Relaxed structures from a DFT study of Al(Me-amd)(CH3)2 adsorbed on Al/Rh-terminated RhAl(110)

They can include metastable forms and reference structures, such as a clean host or a free molecule. Learned potentials proposed many of the starting structures, and made any amorphous part.

A slab (Al33C6H15N2Rh32), relaxed in rev-vdW-DF2 with the first 32 atoms held:
88
Lattice="10.3569 0 0 -3.4523 9.7646 0 0 0 25" pbc="T T F"
Rh 0.863 1.221 6
Al 3.452 1.221 6
Rh 6.042 1.221 6
Al 8.631 1.221 6
Al 0 3.662 6
Rh 2.589 3.662 6
Al 5.178 3.662 6
Rh 7.768 3.662 6
Rh -0.863 6.103 6
Al 1.726 6.103 6
Rh 4.315 6.103 6
Al 6.905 6.103 6
Al -1.726 8.544 6
Rh 0.863 8.544 6
Al 3.452 8.544 6
Rh 6.042 8.544 6
Al 0 0 8.114
Rh 2.589 0 8.114
Al 5.178 0 8.114
Rh 7.768 0 8.114
Rh -0.863 2.441 8.114
Al 1.726 2.441 8.114
Rh 4.315 2.441 8.114
Al 6.905 2.441 8.114
Al -1.726 4.882 8.114
Rh 0.863 4.882 8.114
Al 3.452 4.882 8.114
Rh 6.042 4.882 8.114
Rh -2.589 7.324 8.114
Al 0 7.324 8.114
Rh 2.589 7.324 8.114
Al 5.179 7.324 8.114
Rh 0.832 1.238 10.2
Al 3.456 1.217 10.234
Rh 6.049 1.213 10.182
Rh 7.802 3.645 10.23
Rh 2.585 3.67 10.168
Al 5.177 3.659 10.227
Rh -0.863 6.091 10.203
Al 1.729 6.114 10.245
Rh 4.311 6.107 10.175
Al 6.909 6.096 10.236
Al -1.719 8.543 10.234
Rh 0.868 8.544 10.183
Al 3.45 8.542 10.242
Rh 6.032 8.546 10.178
Al 8.635 1.229 10.29
Al -0.008 3.666 10.285
Rh 2.593 0.005 12.238
Rh 4.311 2.441 12.23
Rh 0.895 4.903 12.247
Rh 6.031 4.875 12.214
Rh -2.579 7.313 12.227
Rh 7.785 0.02 12.311
Al 1.778 2.447 12.344
Rh 2.61 7.348 12.26
Al 6.867 2.435 12.376
Al 3.468 4.897 12.43
Al 0.017 7.345 12.411
Al 5.176 7.324 12.429
Al 6.92 9.713 12.376
Al 5.185 0.005 12.475
Rh -0.801 2.437 12.456
Al 8.62 4.847 12.648
Al 8.271 1.096 14.631
N 8.647 4.72 14.636
H 7.752 6.612 14.607
N -0.659 2.621 14.678
H 0.917 1.208 14.797
H 6.322 2.919 15.135
H 1.404 2.879 15.171
C 0.601 2.131 15.297
C -1.152 3.752 15.316
C 8.043 5.849 15.352
H 6.538 8.985 15.413
H 5.844 1.259 15.498
C 6.696 1.96 15.529
H 4.857 8.614 15.836
C 5.6 9.428 15.783
H 7.126 5.544 15.884
H -1.61 6.314 16.058
H 0.494 1.902 16.367
H 6.952 2.114 16.595
H 9.227 0.024 16.813
C -1.059 3.834 16.818
H -0.182 4.433 17.118
H 8.407 4.322 17.228
H -0.97 2.843 17.274

A slab (Al33C6H15N2Rh32), relaxed in rev-vdW-DF2 with the first 32 atoms held:
88
Lattice="10.3569 0 0 -3.4523 9.7646 0 0 0 25" pbc="T T F"
Rh 0.863 1.221 6
Al 3.452 1.221 6
Rh 6.042 1.221 6
Al 8.631 1.221 6
Al 0 3.662 6
Rh 2.589 3.662 6
Al 5.178 3.662 6
Rh 7.768 3.662 6
Rh -0.863 6.103 6
Al 1.726 6.103 6
Rh 4.315 6.103 6
Al 6.905 6.103 6
Al -1.726 8.544 6
Rh 0.863 8.544 6
Al 3.452 8.544 6
Rh 6.042 8.544 6
Al 0 0 8.114
Rh 2.589 0 8.114
Al 5.178 0 8.114
Rh 7.768 0 8.114
Rh -0.863 2.441 8.114
Al 1.726 2.441 8.114
Rh 4.315 2.441 8.114
Al 6.905 2.441 8.114
Al -1.726 4.882 8.114
Rh 0.863 4.882 8.114
Al 3.452 4.882 8.114
Rh 6.042 4.882 8.114
Rh -2.589 7.324 8.114
Al 0 7.324 8.114
Rh 2.589 7.324 8.114
Al 5.179 7.324 8.114
Rh 0.853 1.224 10.184
Al 3.449 1.214 10.238
Rh 6.039 1.223 10.178
Al 8.623 1.213 10.245
Rh 2.572 3.685 10.215
Al 5.167 3.665 10.24
Rh 7.773 3.656 10.178
Rh -0.83 6.084 10.203
Rh 4.301 6.098 10.194
Al 6.902 6.11 10.233
Al -1.722 8.543 10.243
Rh 0.866 8.54 10.178
Rh 6.041 8.547 10.186
Al 3.463 8.564 10.226
Al 0.007 3.664 10.264
Al 1.726 6.092 10.295
Rh 4.297 2.438 12.229
Rh 9.468 2.43 12.246
Rh 6.033 4.891 12.224
Rh -2.591 7.333 12.242
Rh 7.754 0.004 12.258
Rh 2.609 7.392 12.265
Rh -0.873 9.761 12.251
Al 1.74 2.412 12.366
Al 6.875 2.43 12.4
Rh 0.819 4.88 12.403
Al 8.585 4.912 12.355
Al 0.009 7.349 12.438
Al 5.175 7.327 12.415
Al 6.891 9.753 12.444
Al 5.159 0.009 12.464
Al 3.434 4.917 12.66
H -0.696 3.238 14.505
N 1.039 4.421 14.525
H 5.389 4.906 14.71
N 3.29 5.011 14.687
Al 3.076 7.166 14.731
C -0.197 3.968 15.171
C 2.114 4.543 15.262
H -0.889 4.818 15.307
H 5.709 7.441 15.252
C 4.549 4.595 15.357
H 4.596 3.499 15.455
H 0.536 7.083 15.505
H 4.738 8.867 15.643
C 4.738 7.762 15.665
H 1.307 8.636 15.848
C 1.473 7.545 15.854
H -0.036 3.473 16.137
H 4.694 5.074 16.336
C 2.111 4.229 16.739
H 4.716 7.457 16.728
H 2.097 3.14 16.908
H 1.632 7.25 16.907
H 2.999 4.633 17.232
H 1.231 4.662 17.228

A slab (Al33C6H15N2Rh32), relaxed in rev-vdW-DF2 with the first 32 atoms held:
88
Lattice="10.3569 0 0 -3.4523 9.7646 0 0 0 25" pbc="T T F"
Rh 0.863 1.221 6
Al 3.452 1.221 6
Rh 6.042 1.221 6
Al 8.631 1.221 6
Al 0 3.662 6
Rh 2.589 3.662 6
Al 5.178 3.662 6
Rh 7.768 3.662 6
Rh -0.863 6.103 6
Al 1.726 6.103 6
Rh 4.315 6.103 6
Al 6.905 6.103 6
Al -1.726 8.544 6
Rh 0.863 8.544 6
Al 3.452 8.544 6
Rh 6.042 8.544 6
Al 0 0 8.114
Rh 2.589 0 8.114
Al 5.178 0 8.114
Rh 7.768 0 8.114
Rh -0.863 2.441 8.114
Al 1.726 2.441 8.114
Rh 4.315 2.441 8.114
Al 6.905 2.441 8.114
Al -1.726 4.882 8.114
Rh 0.863 4.882 8.114
Al 3.452 4.882 8.114
Rh 6.042 4.882 8.114
Rh -2.589 7.324 8.114
Al 0 7.324 8.114
Rh 2.589 7.324 8.114
Al 5.179 7.324 8.114
Rh 0.87 1.224 10.166
Al 3.464 1.228 10.237
Rh 6.043 1.206 10.207
Al 8.642 1.239 10.229
Al 0.003 3.66 10.233
Rh 2.598 3.657 10.189
Al 5.179 3.652 10.25
Rh 7.762 3.665 10.175
Rh -0.854 6.107 10.198
Rh 4.309 6.099 10.188
Al 6.908 6.096 10.237
Al -1.727 8.536 10.233
Rh 0.865 8.539 10.241
Al 3.439 8.544 10.236
Rh 6.039 8.547 10.177
Al 1.727 6.109 10.268
Rh 7.815 0.008 12.209
Rh -0.853 2.464 12.241
Rh 0.863 4.86 12.241
Rh -2.589 7.321 12.236
Rh 4.331 2.409 12.261
Rh 6.045 4.872 12.253
Rh 2.694 7.296 12.278
Rh -0.895 9.76 12.259
Al 0.027 0.042 12.403
Al 6.917 2.452 12.4
Al 3.456 4.838 12.435
Al 8.625 4.873 12.406
Al 5.23 7.295 12.363
Al 1.723 2.416 12.466
Al -0.017 7.312 12.597
Al 1.637 9.704 12.596
H 7.351 0.141 14.281
N 2.17 8.677 14.338
N 0.207 7.453 14.661
Al -1.049 9.262 14.71
H -1.436 6.184 14.933
C 3.385 9.209 14.982
C 1.438 7.848 15.097
H 7.14 7.762 15.172
H 4.103 8.422 15.254
H 0.117 5.443 15.387
C -0.468 6.377 15.417
H 4.322 1.135 15.568
C -2.726 8.644 15.615
H 6.901 9.475 15.563
H 6.584 0.043 15.875
C 3.371 0.728 15.947
H 2.707 1.597 16.11
H 2.973 6.95 16.296
C 1.977 7.4 16.424
H -0.675 6.668 16.457
H -2.552 8.443 16.688
H 3.546 0.278 16.941
H 1.332 6.671 16.917
H 2.097 8.268 17.092

A slab (Al33C6H15N2Rh32), relaxed in rev-vdW-DF2 with the first 32 atoms held:
88
Lattice="10.3569 0 0 -3.4523 9.7646 0 0 0 25" pbc="T T F"
Rh 0.863 1.221 6
Al 3.452 1.221 6
Rh 6.042 1.221 6
Al 8.631 1.221 6
Al 0 3.662 6
Rh 2.589 3.662 6
Al 5.178 3.662 6
Rh 7.768 3.662 6
Rh -0.863 6.103 6
Al 1.726 6.103 6
Rh 4.315 6.103 6
Al 6.905 6.103 6
Al -1.726 8.544 6
Rh 0.863 8.544 6
Al 3.452 8.544 6
Rh 6.042 8.544 6
Al 0 0 8.114
Rh 2.589 0 8.114
Al 5.178 0 8.114
Rh 7.768 0 8.114
Rh -0.863 2.441 8.114
Al 1.726 2.441 8.114
Rh 4.315 2.441 8.114
Al 6.905 2.441 8.114
Al -1.726 4.882 8.114
Rh 0.863 4.882 8.114
Al 3.452 4.882 8.114
Rh 6.042 4.882 8.114
Rh -2.589 7.324 8.114
Al 0 7.324 8.114
Rh 2.589 7.324 8.114
Al 5.179 7.324 8.114
Rh 0.895 1.2 10.199
Rh 6.031 1.216 10.206
Al 8.631 1.227 10.234
Al 0.001 3.659 10.246
Rh 2.587 3.662 10.182
Al 5.181 3.675 10.239
Rh 7.773 3.663 10.176
Rh -0.867 6.102 10.188
Al 1.717 6.094 10.234
Rh 4.302 6.113 10.179
Al 6.894 6.097 10.24
Rh 6.044 8.541 10.177
Rh 0.846 8.566 10.204
Al 3.446 8.554 10.242
Al 3.46 1.215 10.287
Al -1.719 8.543 10.271
Rh 7.765 0.002 12.233
Rh -0.856 2.439 12.242
Rh 4.321 2.493 12.242
Rh 7.742 7.302 12.245
Rh 0.861 4.881 12.252
Rh 6.04 4.893 12.251
Rh 2.565 7.32 12.267
Rh 2.579 0.011 12.403
Al 1.723 2.468 12.399
Al 6.915 2.474 12.384
Al 8.619 4.867 12.448
Al 0.002 7.317 12.373
Al 6.871 9.764 12.351
Al 3.463 4.924 12.469
Al 5.141 7.305 12.454
Al 1.718 9.761 12.647
N 2.727 0.005 14.565
N 5.056 0.016 14.672
H 7.112 0.441 14.744
Al 2.032 7.621 14.716
H -2.548 8.773 14.78
H -0.583 7.005 15.098
H 0.83 0.745 15.181
C 3.815 0.192 15.269
C 6.203 0.687 15.323
H 6.087 1.784 15.301
C -2.004 9.598 15.265
H 0.547 5.756 15.621
C 0.398 6.851 15.577
H 4.49 7.996 15.624
C 3.595 7.433 15.934
H 3.881 6.367 15.954
H -1.887 9.327 16.323
H 6.364 0.349 16.356
H 0.311 7.208 16.622
C 3.802 0.583 16.723
H 4.377 1.513 16.843
H 3.348 7.72 16.972
H 2.798 0.766 17.109
H 0.839 9.58 17.344

A slab (Al33C6H15N2Rh32), relaxed in rev-vdW-DF2 with the first 32 atoms held:
88
Lattice="10.3569 0 0 -3.4523 9.7646 0 0 0 25" pbc="T T F"
Rh 0.863 1.221 6
Al 3.452 1.221 6
Rh 6.042 1.221 6
Al 8.631 1.221 6
Al 0 3.662 6
Rh 2.589 3.662 6
Al 5.178 3.662 6
Rh 7.768 3.662 6
Rh -0.863 6.103 6
Al 1.726 6.103 6
Rh 4.315 6.103 6
Al 6.905 6.103 6
Al -1.726 8.544 6
Rh 0.863 8.544 6
Al 3.452 8.544 6
Rh 6.042 8.544 6
Al 0 0 8.114
Rh 2.589 0 8.114
Al 5.178 0 8.114
Rh 7.768 0 8.114
Rh -0.863 2.441 8.114
Al 1.726 2.441 8.114
Rh 4.315 2.441 8.114
Al 6.905 2.441 8.114
Al -1.726 4.882 8.114
Rh 0.863 4.882 8.114
Al 3.452 4.882 8.114
Rh 6.042 4.882 8.114
Rh -2.589 7.324 8.114
Al 0 7.324 8.114
Rh 2.589 7.324 8.114
Al 5.179 7.324 8.114
Rh 0.89 1.212 10.204
Rh 6.043 1.219 10.182
Al 8.626 1.209 10.234
Al 0.011 3.659 10.242
Rh 2.587 3.651 10.206
Al 5.19 3.669 10.239
Rh 7.782 3.653 10.179
Rh -0.867 6.104 10.177
Al 1.732 6.105 10.234
Rh 4.315 6.108 10.176
Al 6.902 6.091 10.241
Al 3.45 8.544 10.246
Rh 6.042 8.54 10.189
Rh 0.833 8.568 10.199
Al 3.444 1.227 10.287
Al -1.729 8.551 10.272
Rh 4.362 2.465 12.242
Rh 0.865 4.881 12.233
Rh 2.585 7.33 12.242
Rh 7.757 7.292 12.246
Rh 9.497 2.416 12.266
Rh 6.052 4.885 12.251
Rh 4.315 9.763 12.252
Al 5.206 0.007 12.397
Al 10.351 -0.001 12.373
Al 3.479 4.903 12.385
Al 0.009 7.292 12.352
Al 5.167 7.307 12.447
Rh -0.847 9.762 12.405
Al 6.94 2.465 12.469
Al 8.626 4.84 12.454
Al 1.723 2.433 12.645
N 2.567 0.144 14.567
Al -0.397 1.99 14.714
N 1.773 2.335 14.671
H 1.453 4.41 14.738
H -1.188 7.855 14.798
H 6.834 9.083 15.078
H 0.47 8.39 15.178
C 2.371 1.233 15.268
C 2.001 3.645 15.319
H 3.069 3.919 15.297
C -0.598 8.654 15.272
C 9.801 0.182 15.561
H -0.914 4.416 15.633
H 5.27 9.709 15.6
C -1.124 3.379 15.939
H 8.135 3.267 15.957
H -0.882 8.676 16.332
H 1.627 3.68 16.352
H 10.163 0.219 16.606
C 2.754 1.362 16.719
H 3.415 2.233 16.834
H -0.769 3.246 16.977
H 3.291 0.491 17.099
H 1.868 1.541 17.349
